Relaxed structures: Pnnm CaCl2(110) on R-3m B6P(10-11)

2 cells of CaCl2(110) on 3 of B6P(10-11), with [001] along [10-1-2]; the film is strained by +3.8% and −0.1% in the plane and −1.3% along its normal. The learned potential PET-MAD placed the film on the substrate, for up to three pairs of terminations. DFT then relaxed up to 6 Å on each side of the interface, with the rest of the substrate held and the rest of the film rigid, and the same atoms of each slab alone.

The interface (144 B, 20 Ca, 40 Cl and 24 P atoms), relaxed in r2SCAN+rVV10:
228
Lattice="7.0609 4.905 0 -8.6414 4.905 0 0 0 53.76" pbc="T T F"
P -4.186 4.36 6.792
P 1.048 4.36 6.792
P -2.359 9.265 6.792
B -1.68 2.469 7.582
B 3.554 2.469 7.582
B -6.442 6.431 7.639
B -1.208 6.431 7.639
B 4.026 6.431 7.639
B 0.147 7.373 7.582
B -3.215 3.204 7.991
B 2.019 3.204 7.991
B -4.934 5.675 7.99
B 0.301 5.675 7.99
B 5.535 5.675 7.99
B -1.388 8.109 7.991
B 1.116 1.918 8.935
B -0.577 2.037 8.864
B -1.699 3.653 8.864
B 3.535 3.653 8.864
B -6.458 5.281 8.936
B -1.224 5.281 8.936
B 4.01 5.281 8.936
B -2.292 6.823 8.935
B 2.943 6.823 8.935
B -3.984 6.941 8.864
B 1.25 6.941 8.864
B 0.128 8.558 8.864
B -3.161 3.152 9.77
B 2.073 3.152 9.77
B -4.965 5.748 9.769
B 0.269 5.748 9.769
B 5.503 5.748 9.769
B -1.334 8.057 9.77
B -1.592 2.53 10.233
B 3.642 2.53 10.233
B 0.235 7.434 10.233
B 2.183 1.517 10.418
B -1.224 6.422 10.418
B 4.01 6.422 10.418
P -4.144 4.393 10.823
P 1.09 4.393 10.823
P 6.324 4.393 10.823
P -0.595 3.222 11.71
P 4.639 3.222 11.71
P 1.231 8.127 11.71
B 1.724 1.198 12.081
B -1.683 6.103 12.081
B 3.551 6.103 12.081
B 0.253 0.176 12.289
B -3.154 5.081 12.289
B 2.08 5.081 12.289
B 0.229 1.857 12.757
B -6.821 4.471 12.757
B -1.587 4.471 12.757
B 3.647 4.471 12.757
B -3.179 6.762 12.757
B 2.056 6.762 12.757
B -3.51 2.339 13.569
B 1.724 2.339 13.569
B -5.847 5.704 13.569
B -0.613 5.704 13.569
B 4.621 5.704 13.569
B -1.683 7.244 13.569
B -0.721 0.641 13.69
B -3.058 4.006 13.69
B 2.176 4.006 13.69
B -4.128 5.546 13.69
B 1.106 5.546 13.69
B -1.231 8.911 13.69
B 0.253 1.874 14.502
B -6.797 4.488 14.502
B -1.563 4.488 14.502
B 3.671 4.488 14.502
B -3.154 6.779 14.502
B 2.08 6.779 14.502
B 1.82 1.264 14.97
B -1.587 6.169 14.97
B 3.647 6.169 14.97
B 0.349 0.242 15.178
B -3.058 5.147 15.178
B 2.176 5.147 15.178
P -0.738 3.123 15.55
P 4.496 3.123 15.55
P 1.088 8.028 15.55
P -2.422 1.953 16.447
P 2.812 1.953 16.447
P -0.595 6.858 16.447
B -3.51 4.834 16.819
B 1.724 4.834 16.819
B 6.958 4.834 16.819
B -4.981 3.812 17.027
B 0.253 3.812 17.027
B 5.487 3.812 17.027
B -3.414 3.202 17.495
B 1.82 3.202 17.495
B -5.005 5.493 17.495
B 0.229 5.493 17.495
B 5.463 5.493 17.495
B -1.587 8.107 17.495
B -0.103 1.07 18.307
B -7.674 4.435 18.307
B -2.44 4.435 18.307
B 2.794 4.435 18.307
B -3.51 5.975 18.307
B 1.724 5.975 18.307
B 0.349 2.737 18.428
B -5.955 4.277 18.428
B -0.721 4.277 18.428
B 4.513 4.277 18.428
B -3.058 7.642 18.428
B 2.176 7.642 18.428
B -3.39 3.219 19.24
B 1.845 3.219 19.24
B -4.981 5.51 19.24
B 0.253 5.51 19.24
B 5.487 5.51 19.24
B -1.563 8.124 19.24
B -3.414 4.9 19.708
B 1.82 4.9 19.708
B 7.054 4.9 19.708
B -4.885 3.878 19.916
B 0.349 3.878 19.916
B 5.583 3.878 19.916
P -2.548 1.861 20.26
P 2.682 1.869 20.261
P -0.756 6.747 20.329
P 1.005 0.7 21.177
P -2.454 5.57 21.196
P 2.831 5.606 21.176
B -5.394 3.527 21.541
B -0.128 3.596 21.575
B -3.491 8.439 21.577
B -1.509 2.516 21.696
B 3.656 2.615 21.697
B 0.224 7.431 21.85
B 0.044 1.955 22.234
B -1.634 4.208 22.241
B 3.67 4.268 22.233
B -3.442 6.814 22.245
B -6.856 4.241 22.266
B 1.824 6.813 22.266
B -4.236 3.178 22.883
B -5.316 4.734 22.883
B -2.56 2.929 22.977
B -4.963 6.39 22.979
B -1.358 1.327 23.075
B 2.591 3.175 23.072
B 0.871 3.271 23.071
B 5.191 4.586 23.073
B -0.229 4.721 23.198
B -2.474 7.955 23.202
B 0.405 6.38 23.318
B -0.698 7.97 23.319
B 0.085 1.925 24.024
B -1.835 4.103 24.034
B 3.651 4.319 24.023
B -3.613 6.661 24.042
B -6.622 4.476 24.073
B 2.123 6.951 24.074
B -1.755 2.323 24.429
B 3.385 2.454 24.428
B -4.916 3.859 24.356
B 0.655 7.732 24.44
B -0.247 3.545 24.537
B -3.591 8.348 24.535
P 1.589 1.174 25.138
P -3.221 5.027 25.094
P 3.474 5.99 25.148
Cl 0.489 4.164 26.122
Cl -2.787 8.821 26.128
Ca -0.157 1.406 27.633
Ca 3.206 4.117 27.654
Ca -4.643 3.895 27.819
Ca -1.345 6.188 27.829
Cl -0.312 8.865 28.016
Cl -4.107 6.564 28.148
Cl -1.989 3.496 28.219
Cl 1.545 6.199 28.294
Cl 1.474 2.694 29.317
Cl 5.096 5.062 29.336
Cl -4.826 4.074 30.502
Cl -1.326 6.505 30.474
Cl -1.378 2.865 31.88
Cl 2.153 5.317 31.88
Ca 1.383 2.662 32.138
Ca -2.938 5.115 32.139
Ca 4.914 5.114 32.138
Ca 0.592 7.567 32.139
Cl -8.028 4.911 32.403
Cl -4.498 7.364 32.403
Cl -4.58 3.707 33.868
Cl -1.05 6.159 33.868
Cl 1.152 2.999 34.829
Cl 4.683 5.452 34.829
Cl -4.041 6.699 36.3
Cl -0.51 9.151 36.3
Ca -0.491 1.591 36.558
Ca -4.811 4.043 36.558
Ca 3.04 4.044 36.558
Ca -1.28 6.496 36.558
Cl -2.05 3.841 36.822
Cl 1.48 6.293 36.822
Cl 1.398 2.636 38.288
Cl 4.928 5.088 38.288
Cl -5.042 4.381 39.248
Cl -1.511 6.833 39.248
Cl -1.593 3.175 40.719
Cl 1.937 5.628 40.719
Ca 1.167 2.973 40.978
Ca -3.154 5.426 40.978
Ca 4.698 5.425 40.978
Ca 0.376 7.878 40.978
Cl 0.398 0.317 41.242
Cl 3.928 2.77 41.242
Cl -4.728 3.924 42.677
Cl -1.197 6.376 42.677
Cl 0.953 3.282 43.677
Cl 4.483 5.735 43.677
Cl -7.635 4.338 45.086
Cl -4.105 6.791 45.086
Ca -4.903 4.167 45.31
Ca -1.373 6.62 45.31
Ca -0.586 1.726 45.483
Ca 2.944 4.178 45.483
Cl -2.196 4.045 45.883
Cl 1.334 6.497 45.883
Cl 1.391 2.646 47.053
Cl 4.921 5.099 47.053

The strained slab of Pnnm CaCl2(110) alone (20 Ca and 40 Cl atoms), relaxed in r2SCAN+rVV10:
60
Lattice="7.0609 4.905 0 -8.6414 4.905 0 0 0 34.56" pbc="T T F"
Cl 1.223 2.89 6.79
Cl 4.747 5.373 6.799
Cl -3.865 6.456 8.005
Cl -0.34 8.927 8.039
Ca -0.369 1.424 8.362
Ca 3.167 3.865 8.354
Ca -4.69 3.871 8.54
Ca -1.162 6.339 8.545
Cl -1.954 3.717 8.749
Cl 1.569 6.159 8.683
Cl 1.588 2.393 10.19
Cl 5.112 4.829 10.189
Cl -4.88 4.143 11.17
Cl -1.342 6.602 11.174
Cl -1.386 2.887 12.62
Cl 2.145 5.339 12.62
Ca 1.375 2.684 12.878
Ca -2.946 5.137 12.878
Ca 4.905 5.136 12.878
Ca 0.584 7.589 12.878
Cl -8.036 4.933 13.142
Cl -4.506 7.386 13.142
Cl -4.589 3.728 14.608
Cl -1.058 6.181 14.608
Cl 1.144 3.021 15.568
Cl 4.675 5.474 15.568
Cl -4.049 6.721 17.039
Cl -0.519 9.173 17.039
Ca -0.499 1.613 17.298
Ca -4.819 4.065 17.298
Ca 3.032 4.066 17.298
Ca -1.288 6.518 17.298
Cl -2.058 3.863 17.562
Cl 1.472 6.315 17.562
Cl 1.389 2.658 19.027
Cl 4.92 5.11 19.027
Cl -5.05 4.403 19.988
Cl -1.519 6.855 19.988
Cl -1.602 3.197 21.459
Cl 1.929 5.65 21.459
Ca 1.159 2.995 21.718
Ca -3.162 5.447 21.718
Ca 4.69 5.447 21.718
Ca 0.368 7.9 21.718
Cl 0.389 0.339 21.982
Cl 3.92 2.792 21.982
Cl -4.736 3.945 23.417
Cl -1.206 6.398 23.417
Cl 0.944 3.304 24.417
Cl 4.475 5.757 24.417
Cl -7.644 4.36 25.825
Cl -4.113 6.813 25.825
Ca -4.912 4.189 26.05
Ca -1.381 6.642 26.05
Ca -0.594 1.748 26.223
Ca 2.936 4.2 26.223
Cl -2.205 4.067 26.622
Cl 1.326 6.519 26.622
Cl 1.382 2.668 27.792
Cl 4.913 5.121 27.792
